Relaxed crystal structures

Ni7Se6 (P-62m), relaxed in r2SCAN:
{"group": "P-62m", "cell": {"a": 6.474, "c": 5.578}, "sites": [["Ni", "1a", 0, 0, 0], ["Ni", "6i", 0.6622, 0, 0.2603], ["Se", "3f", 0.352, 0, 0], ["Se", "1b", 0, 0, 0.5], ["Se", "2d", "1/3", "2/3", 0.5]]}

Ni2Se3 (Cmc21), relaxed in r2SCAN:
{"group": "Cmc2_1", "cell": {"a": 3.628, "b": 18.221, "c": 5.159}, "sites": [["Ni", "4a", 0, 1.0019, 0], ["Ni", "4a", 0, 0.328, 1.0031], ["Se", "4a", 0, 0.1151, 0.2661], ["Se", "4a", 0, 0.7846, 0.2656], ["Se", "4a", 0, 0.4443, 0.2423]]}

NiSe (Pca21), relaxed in r2SCAN:
{"group": "Pca2_1", "cell": {"a": 6.389, "b": 3.737, "c": 6.547}, "sites": [["Ni", "4a", 0.0689, 0.2161, 0], ["Se", "4a", 0.0968, 0.2804, 0.3558]]}

NiSe (P63/mmc), relaxed in r2SCAN:
{"group": "P6_3/mmc", "cell": {"a": 3.614, "c": 17.212}, "sites": [["Ni", "2a", 0, 0, 0], ["Ni", "4f", "1/3", "2/3", 0.669], ["Se", "4f", "1/3", "2/3", 0.084], ["Se", "2b", 0, 0, 0.25]]}

TlNi2Se3 (P-6m2), relaxed in r2SCAN:
{"group": "P-6m2", "cell": {"a": 3.691, "c": 10.037}, "sites": [["Tl", "1d", "1/3", "2/3", 0.5], ["Ni", "2g", 0, 0, 0.1401], ["Se", "1c", "1/3", "2/3", 0], ["Se", "2i", "2/3", "1/3", 0.2592]]}

Ni4Se5 (C2221), relaxed in r2SCAN:
{"group": "C222_1", "cell": {"a": 18.228, "b": 6.25, "c": 5.339}, "sites": [["Ni", "4a", 0.001, 0, 0], ["Ni", "4a", 0.3977, 0, 0], ["Ni", "4a", 0.6027, 0, 0], ["Ni", "4a", 0.7968, 0, 0], ["Se", "4b", 0, 0.337, 0.25], ["Se", "8c", 0.199, 0.3401, 0.2575], ["Se", "8c", 0.3992, 0.3353, 0.241]]}
